Relaxed point defects in Sr3SiO5 (P4/ncc)

Each is one defect in a periodic cell, named by the atoms that it adds and removes. Nearby atoms may have rearranged, and its site needn't be the most stable one. Unless it was free, the lattice is the bulk crystal's, which may come from another functional.

One O vacancy (O39Si8Sr24, charge +2), relaxed in r2SCAN:
71
Lattice="6.9543 6.9543 0 -6.9543 6.9543 0 0 0 10.789" pbc="T T T"
Si -1.692 1.75 0.026
Si 1.751 5.171 0.025
Si -5.225 5.262 0.025
Si -1.782 8.681 0.026
Sr 1.74 8.694 0.07
O -0.554 1.1 1.026
O 1.098 4.034 1.026
O 2.469 6.248 1.033
O -4.574 6.398 1.027
O -0.705 7.962 1.033
O -2.919 9.331 1.028
O 4.185 9.424 1.033
O 1.008 11.141 1.032
O -1.737 5.214 2.412
O 5.215 5.214 2.406
Sr -0.584 3.149 2.641
Sr 3.149 4.064 2.642
Sr -2.889 7.28 2.642
Sr 0.327 13.32 2.643
Sr 0.489 6.516 2.717
Sr 3.917 7.442 2.716
Sr -0.433 9.944 2.717
Sr 2.987 10.87 2.716
O 1.741 8.691 2.985
O 0.821 4.304 4.329
O -4.292 6.122 4.329
O 6.123 7.772 4.327
O -2.644 9.617 4.33
O -2.452 2.842 4.398
O 2.841 5.93 4.398
O -1.022 7.593 4.396
O 0.636 11.457 4.4
Si -1.675 1.777 5.368
Sr -1.739 5.218 5.407
Si 1.778 5.151 5.369
Sr 5.216 5.217 5.402
Si -5.253 5.28 5.369
Si -1.8 8.656 5.369
Sr 1.74 8.695 5.49
Sr 1.741 1.74 5.738
O 0.946 6.2 6.315
O 4.229 7.901 6.314
O -0.752 9.486 6.317
O 2.53 11.184 6.318
O -0.674 2.526 6.418
O 2.53 4.154 6.421
O -6.001 6.282 6.419
O -2.802 7.905 6.417
O -1.739 5.212 7.874
O -1.737 12.168 7.871
Sr -3.025 3.034 8.079
Sr 0.444 3.968 8.094
Sr -3.918 6.466 8.094
Sr 3.043 6.501 8.08
Sr -0.457 7.391 8.078
Sr 6.463 7.398 8.094
Sr -2.987 9.984 8.097
Sr 0.441 10.885 8.081
O 1.738 1.739 8.238
O 1.737 8.69 8.314
O -0.99 2.812 9.785
O 2.814 4.469 9.786
O -2.484 7.62 9.785
O 0.669 12.919 9.784
O -4.126 4.519 9.854
O 0.653 5.913 9.851
O 4.521 7.605 9.854
O -1.04 9.782 9.856
Sr -1.736 5.218 10.647
Sr 5.218 5.218 10.642
Sr -5.214 8.693 10.648

One O vacancy (O39Si8Sr24), loosely relaxed in r2SCAN:
71
Lattice="6.9543 6.9543 0 -6.9543 6.9543 0 0 0 10.789" pbc="T T T"
Si -5.212 5.215 0.008
Si 1.738 5.222 0
Sr 1.741 1.749 0.105
Sr 1.752 8.714 0.088
O -0.624 1.065 0.994
O 1.066 4.132 1.023
O -4.511 6.316 0.996
O 2.425 6.345 0.97
O -0.615 8.022 0.989
O -2.836 9.366 0.991
O 4.132 9.397 0.997
O 1.054 11.078 1.011
O -1.692 5.214 2.411
O 5.203 5.222 2.365
Sr -0.418 3.034 2.704
Sr -3.893 3.905 2.714
Sr 3.08 3.899 2.676
Sr 0.456 6.567 2.68
Sr -3.038 7.387 2.697
Sr 3.9 7.387 2.688
Sr -0.427 10.011 2.704
Sr 0.424 13.479 2.701
O 1.737 1.754 3.042
O 1.75 8.723 3.03
O 2.725 5.911 4.336
O -2.386 2.872 4.411
O -4.142 5.908 4.389
O -1.037 7.604 4.385
O 5.885 7.584 4.38
O -2.431 9.788 4.408
O 0.59 11.514 4.412
Si 1.614 5.136 5.326
Sr 5.138 5.224 5.295
Sr -1.787 5.263 5.32
Si -1.727 1.738 5.385
Si -1.728 8.69 5.394
Si 1.717 12.17 5.395
Sr 1.723 8.638 5.507
Sr -5.175 8.683 5.525
O -0.613 2.397 6.384
O 2.464 4.14 6.38
O -5.886 6.317 6.415
O 1.006 6.274 6.399
O -2.813 7.97 6.387
O 4.118 7.999 6.371
O -0.634 9.374 6.394
O 2.419 11.053 6.362
O -1.764 5.205 7.779
O -1.731 12.171 7.774
Sr -0.424 0.433 8.09
Sr 0.434 3.916 8.067
Sr -3.914 6.52 8.116
Sr 3.036 6.499 8.06
Sr -0.429 7.376 8.098
Sr -3.05 10.002 8.086
Sr 3.902 9.994 8.082
Sr 0.438 10.859 8.076
O -5.202 8.694 8.425
O 1.743 8.678 8.405
O -1.04 2.844 9.788
O -4.118 4.511 9.805
O 2.839 4.523 9.802
O 0.621 5.881 9.795
O -2.411 7.58 9.803
O 4.532 7.599 9.795
O -1.052 9.8 9.787
O 0.645 12.861 9.801
Sr -1.732 5.201 10.693
Sr 5.218 5.222 10.679
Si -1.729 1.746 10.786
Si -1.726 8.693 10.786

One O vacancy (O39Si8Sr24, charge +1, atomic moments summing to 0.2 μB), relaxed in r2SCAN:
71
Lattice="6.9543 6.9543 0 -6.9543 6.9543 0 0 0 10.789" pbc="T T T"
Si -1.71 1.74 0.01
Si -5.216 5.239 0.01
Si 1.746 5.187 0.009
Si -1.762 8.687 0.011
Sr 1.742 8.69 0.09
O -0.597 1.069 1.012
O 1.073 4.073 1.009
O -4.543 6.348 1.016
O 2.456 6.273 1.009
O -0.674 7.976 1.007
O -2.872 9.36 1.013
O 4.157 9.405 1.008
O 1.025 11.105 1.004
O -1.735 5.215 2.376
O -1.736 12.169 2.374
Sr -0.524 3.119 2.666
Sr 3.122 4.004 2.667
Sr 0.464 6.519 2.701
Sr -2.947 7.31 2.667
Sr 3.912 7.415 2.702
Sr -0.429 9.969 2.701
Sr 3.019 10.862 2.701
Sr 0.359 13.379 2.666
O 1.741 8.69 2.987
O -2.44 2.83 4.391
O 0.675 4.476 4.382
O -4.134 5.947 4.388
O 2.836 5.919 4.393
O -1.031 7.6 4.388
O 5.953 7.619 4.383
O -2.472 9.764 4.385
O 0.653 11.464 4.387
Sr -1.731 5.214 5.336
Sr -1.733 12.168 5.335
Si -1.727 1.742 5.384
Si -5.215 5.222 5.384
Si 1.747 5.205 5.385
Si -1.743 8.687 5.384
Sr 1.742 8.691 5.489
Sr -5.211 8.693 5.677
O -0.654 2.456 6.391
O 2.46 4.136 6.396
O -5.931 6.294 6.39
O 1.019 6.291 6.372
O -2.813 7.973 6.394
O 4.142 7.973 6.375
O -0.657 9.413 6.372
O 2.46 11.09 6.376
O -1.737 5.214 7.813
O -1.735 12.168 7.812
Sr 0.43 3.94 8.085
Sr -3.902 6.489 8.083
Sr 3.036 6.517 8.094
Sr -0.434 7.398 8.095
Sr 6.494 7.38 8.083
Sr -3.01 10 8.085
Sr 3.915 9.983 8.095
Sr 0.448 10.866 8.097
O -5.214 8.692 8.286
O 1.741 8.691 8.394
O -1.007 2.817 9.787
O -4.118 4.525 9.819
O 2.825 4.485 9.787
O 0.648 5.903 9.819
O -2.468 7.609 9.79
O 4.53 7.595 9.821
O -1.046 9.784 9.819
O 0.663 12.901 9.788
Sr -1.735 5.215 10.657
Sr -5.211 8.688 10.733
Sr -1.734 12.168 10.656

One O vacancy (O39Si8Sr24, charge -2, atomic moments summing to 0.8 μB), relaxed in r2SCAN:
71
Lattice="6.9543 6.9543 0 -6.9543 6.9543 0 0 0 10.789" pbc="T T T"
Si -1.735 1.745 0.002
Si 1.745 12.158 0.008
Sr 1.703 1.773 0.126
Sr 1.75 8.713 0.09
O 4.071 9.387 0.939
O -0.641 1.102 1.031
O 1.075 4.112 0.979
O -4.511 6.324 0.964
O 2.435 6.342 0.955
O -0.599 8.078 0.998
O -2.857 9.359 0.959
O 1.078 11.07 1.027
O -1.721 5.234 2.343
O 5.209 5.239 2.343
Sr -3.829 3.895 2.726
Sr 3.07 3.927 2.693
Sr -6.528 6.539 2.723
Sr 0.488 6.574 2.678
Sr -3.035 7.363 2.674
Sr 3.908 7.385 2.693
Sr -0.417 10.037 2.733
Sr -0.25 3.179 2.932
O -5.166 8.608 2.979
O 1.773 8.766 3.007
O 2.628 5.979 4.314
O -1.019 7.696 4.332
O -4.148 5.843 4.365
O 5.873 7.576 4.402
O -2.428 9.839 4.435
O 0.504 11.574 4.45
O -2.335 2.902 4.469
Si 1.476 4.992 5.243
Sr 4.963 5.257 5.335
Sr -1.677 5.34 5.358
Si -1.72 8.723 5.387
Si 5.195 8.659 5.418
Si 1.704 12.152 5.397
Sr 1.811 1.839 5.497
Sr 1.684 8.488 5.456
O 4.017 7.945 6.307
O 2.353 10.974 6.331
O 2.622 4.296 6.445
O 0.949 6.246 6.417
O -5.809 6.322 6.449
O -2.8 7.963 6.356
O -0.63 9.361 6.415
O -0.711 2.245 6.535
O -1.791 5.194 7.832
O -1.687 12.185 7.797
Sr 0.445 3.94 7.962
Sr 2.993 6.449 8.011
Sr 3.901 9.961 8.039
Sr -0.393 0.406 8.127
Sr -3.888 6.532 8.112
Sr -0.413 7.369 8.095
Sr -3.039 10.023 8.08
Sr 0.445 10.86 8.057
O -5.158 8.702 8.43
O 1.739 8.671 8.424
O -1.044 2.824 9.772
O -4.14 4.503 9.775
O 2.867 4.544 9.793
O 0.632 5.89 9.792
O -2.363 7.55 9.808
O 4.559 7.567 9.801
O -1.054 9.805 9.777
O 0.623 12.839 9.826
Sr -1.71 5.142 10.674
Sr 5.202 5.224 10.669
Si 1.749 5.218 10.774
Si -1.722 8.696 10.78

One O vacancy (O39Si8Sr24, charge -1, atomic moments summing to 0.4 μB), loosely relaxed in r2SCAN:
71
Lattice="6.9543 6.9543 0 -6.9543 6.9543 0 0 0 10.789" pbc="T T T"
Si -1.727 1.74 0.002
Si -1.718 8.687 0.001
Si 1.741 12.157 0.002
Sr 1.743 1.742 0.134
Sr 1.735 8.697 0.114
O -0.623 1.092 1.019
O 1.061 4.09 0.96
O -4.495 6.294 0.98
O 2.418 6.322 0.99
O -0.608 8.024 1.002
O -2.832 9.362 0.985
O 4.096 9.379 0.967
O 1.043 11.074 1.008
O -1.692 5.196 2.373
O 5.207 5.235 2.368
Sr -3.864 3.902 2.705
Sr 3.063 3.911 2.694
Sr 0.462 6.499 2.747
Sr -3.023 7.362 2.671
Sr 3.894 7.38 2.69
Sr -0.43 10.008 2.73
Sr 0.437 13.462 2.71
Sr -0.32 3.072 2.793
O -5.172 8.596 2.947
O 1.751 8.745 3.013
O -2.374 2.886 4.434
O -4.169 5.879 4.352
O 2.656 5.991 4.355
O -1.052 7.634 4.365
O 5.876 7.585 4.372
O -2.441 9.811 4.442
O 0.53 11.537 4.454
Si 1.505 5.163 5.328
Sr 5.057 5.248 5.293
Sr -1.8 5.295 5.345
Si -1.711 1.741 5.391
Sr 1.813 1.813 5.439
Si -1.726 8.698 5.401
Si 1.701 12.177 5.395
Sr 1.744 8.586 5.487
O 2.404 11.044 6.348
O -0.576 2.369 6.381
O 2.436 4.182 6.391
O -5.844 6.348 6.421
O -2.816 7.963 6.38
O 4.14 8.007 6.387
O -0.624 9.354 6.406
O 1.106 6.368 6.513
O -1.77 5.208 7.802
O -1.716 12.174 7.755
Sr 0.442 3.932 8.035
Sr -0.408 0.444 8.084
Sr -3.911 6.542 8.122
Sr 3.046 6.501 8.073
Sr -0.407 7.389 8.106
Sr -3.064 10.026 8.068
Sr 3.894 9.995 8.083
Sr 0.431 10.867 8.06
O -5.184 8.704 8.448
O 1.754 8.714 8.447
O -1.06 2.833 9.771
O -4.126 4.508 9.789
O 2.87 4.548 9.797
O 0.635 5.891 9.795
O -2.394 7.564 9.814
O 4.566 7.562 9.812
O -1.053 9.791 9.78
O 0.641 12.859 9.804
Sr -1.716 5.187 10.677
Sr -1.733 12.163 10.689
Si 1.746 5.214 10.782

One O vacancy (O39Si8Sr24, charge +2), relaxed in HSE06:
71
Lattice="6.9543 6.9543 0 -6.9543 6.9543 0 0 0 10.789" pbc="T T T"
Si -1.695 1.747 0.026
Si 1.748 5.174 0.027
Si -5.223 5.257 0.028
Si -1.78 8.685 0.027
Sr 1.739 8.692 0.078
O -0.543 1.121 1.022
O 1.122 4.021 1.022
O 2.437 6.262 1.039
O -4.596 6.409 1.023
O -0.692 7.994 1.038
O -2.934 9.308 1.022
O 4.17 9.389 1.038
O 1.04 11.124 1.04
O -1.737 5.217 2.377
O 5.218 5.218 2.379
Sr -0.587 3.162 2.635
Sr 3.165 4.063 2.634
Sr -2.89 7.271 2.635
Sr 0.317 13.323 2.635
Sr 0.482 6.531 2.724
Sr 3.901 7.436 2.723
Sr -0.426 9.951 2.722
Sr 3 10.855 2.722
O 1.738 8.695 3.017
O 0.822 4.311 4.321
O -4.294 6.115 4.321
O 6.114 7.771 4.323
O -2.637 9.615 4.324
O -2.43 2.862 4.404
O 2.863 5.906 4.403
O -1.046 7.569 4.404
O 0.615 11.479 4.404
Si -1.67 1.781 5.367
Si 1.782 5.145 5.366
Sr -1.738 5.215 5.398
Si -5.257 5.286 5.366
Si -1.806 8.651 5.367
Sr -1.739 12.168 5.402
Sr 1.739 8.692 5.501
Sr 1.74 1.74 5.757
O 0.961 6.207 6.304
O 4.219 7.919 6.307
O -0.741 9.467 6.307
O 2.514 11.177 6.307
O -0.663 2.506 6.426
O 2.509 4.14 6.425
O -5.982 6.295 6.423
O -2.812 7.924 6.426
O -1.737 5.218 7.845
O 5.218 5.218 7.847
Sr -3.031 3.053 8.077
Sr 0.432 3.96 8.099
Sr -3.909 6.47 8.1
Sr 3.05 6.509 8.076
Sr -0.439 7.381 8.077
Sr 6.477 7.387 8.099
Sr -2.993 10.002 8.099
Sr 0.427 10.875 8.076
O -5.212 8.694 8.262
O 1.742 8.694 8.331
O -1.022 2.824 9.787
O 2.827 4.502 9.789
O -2.453 7.608 9.786
O 0.655 12.885 9.788
O -4.111 4.539 9.857
O 0.637 5.891 9.855
O 4.542 7.589 9.854
O -1.062 9.796 9.856
Sr -1.737 5.215 10.626
Sr -1.737 12.17 10.63
Sr 1.739 1.738 10.664

One O vacancy (O39Si8Sr24, charge +1, atomic moments summing to 0.2 μB), relaxed in HSE06:
71
Lattice="6.9543 6.9543 0 -6.9543 6.9543 0 0 0 10.789" pbc="T T T"
Si -1.712 1.739 0.012
Si -5.216 5.236 0.012
Si 1.745 5.189 0.012
Si -1.758 8.688 0.012
Sr 1.742 8.689 0.096
O -0.587 1.091 1.012
O 1.098 4.063 1.011
O 2.431 6.29 1.011
O -4.568 6.358 1.016
O -0.657 8.001 1.007
O -2.881 9.336 1.014
O 4.141 9.378 1.009
O 1.05 11.088 1.005
O -1.735 5.214 2.342
O -1.736 12.168 2.342
Sr -0.525 3.132 2.656
Sr 3.137 4.003 2.658
Sr 0.461 6.529 2.707
Sr -2.946 7.296 2.658
Sr 3.903 7.41 2.707
Sr -0.421 9.973 2.705
Sr 3.022 10.853 2.706
Sr 0.345 13.378 2.658
O 1.741 8.69 3.008
O -2.417 2.844 4.393
O 0.659 4.499 4.379
O -4.121 5.925 4.384
O 2.853 5.896 4.396
O -1.054 7.585 4.393
O 5.929 7.603 4.382
O -2.448 9.78 4.382
O 0.637 11.488 4.391
Sr -1.733 5.214 5.328
Sr -1.733 12.168 5.327
Si -1.724 1.741 5.382
Si -5.215 5.226 5.383
Si 1.747 5.203 5.382
Si -1.746 8.689 5.382
Sr 1.743 8.693 5.494
Sr -5.212 8.693 5.691
O -0.64 2.432 6.391
O 2.436 4.121 6.395
O -5.907 6.31 6.391
O 1.044 6.306 6.365
O -2.828 7.998 6.393
O 4.128 7.996 6.369
O -0.643 9.39 6.366
O 2.435 11.078 6.371
O -1.736 5.214 7.788
O -1.736 12.168 7.788
Sr 0.42 3.933 8.09
Sr -3.892 6.496 8.089
Sr 3.046 6.527 8.092
Sr -0.422 7.388 8.091
Sr 6.5 7.37 8.089
Sr -3.017 10.011 8.091
Sr 3.904 9.994 8.093
Sr 0.438 10.854 8.093
O -5.214 8.692 8.311
O 1.741 8.691 8.417
O -1.035 2.833 9.793
O -4.103 4.545 9.825
O 2.841 4.514 9.794
O 0.633 5.882 9.825
O -2.438 7.594 9.795
O 4.55 7.579 9.826
O -1.067 9.8 9.824
O 0.646 12.871 9.794
Sr -1.735 5.213 10.643
Sr -1.734 12.168 10.643
Sr -5.211 8.688 10.754

One O vacancy (O39Si8Sr24), relaxed in HSE06:
71
Lattice="6.9543 6.9543 0 -6.9543 6.9543 0 0 0 10.789" pbc="T T T"
Sr -5.212 8.691 0.057
Sr 1.741 8.693 0.102
O -0.628 1.066 0.99
O 1.071 4.105 0.992
O -4.543 6.32 0.995
O 2.412 6.326 0.984
O -0.626 8.02 0.982
O -2.842 9.366 0.994
O 4.108 9.364 0.985
O 1.065 11.057 0.982
O -1.737 5.215 2.333
O 5.217 5.216 2.335
Sr -0.477 3.106 2.675
Sr 3.106 3.954 2.677
Sr 0.434 6.535 2.694
Sr -2.997 7.325 2.676
Sr 3.898 7.387 2.695
Sr -0.419 9.998 2.694
Sr 3.045 10.851 2.694
Sr 0.373 13.431 2.677
O 1.74 8.693 3.017
O -2.41 2.838 4.396
O 0.587 4.589 4.413
O -4.061 5.839 4.412
O 2.837 5.89 4.395
O 5.841 7.542 4.413
O -1.065 7.597 4.393
O -2.363 9.847 4.415
O 0.641 11.497 4.396
Sr -1.737 5.217 5.313
Sr 5.216 5.216 5.311
Si -5.199 5.202 5.393
Si 1.723 5.23 5.393
Si -1.725 8.709 5.393
Si 5.202 8.678 5.394
Sr 1.739 8.694 5.487
Sr 1.739 1.741 5.628
O -0.647 2.393 6.396
O 2.394 4.129 6.397
O -5.869 6.308 6.393
O 1.068 6.347 6.392
O -2.828 8.037 6.395
O 4.084 8.027 6.393
O -0.607 9.359 6.394
O 2.407 11.042 6.396
O -1.738 5.216 7.77
O 5.218 5.217 7.768
Sr 0.41 3.909 8.092
Sr -3.885 6.522 8.09
Sr 3.043 6.537 8.092
Sr -0.416 7.39 8.095
Sr 6.524 7.362 8.09
Sr -3.044 10.024 8.09
Sr 3.895 9.995 8.094
Sr 0.437 10.848 8.094
O 1.74 1.739 8.377
O 1.739 8.693 8.444
O -1.06 2.846 9.796
O -4.105 4.546 9.789
O 2.849 4.54 9.795
O 0.63 5.882 9.79
O -2.418 7.586 9.797
O 4.549 7.583 9.788
O -1.07 9.802 9.787
O 0.635 12.848 9.794
Sr -1.738 5.216 10.663
Sr -1.736 12.171 10.665
Si -1.735 1.735 10.785
Si -5.212 5.216 10.785
Si 1.738 5.213 10.786
Si -1.739 8.696 10.785
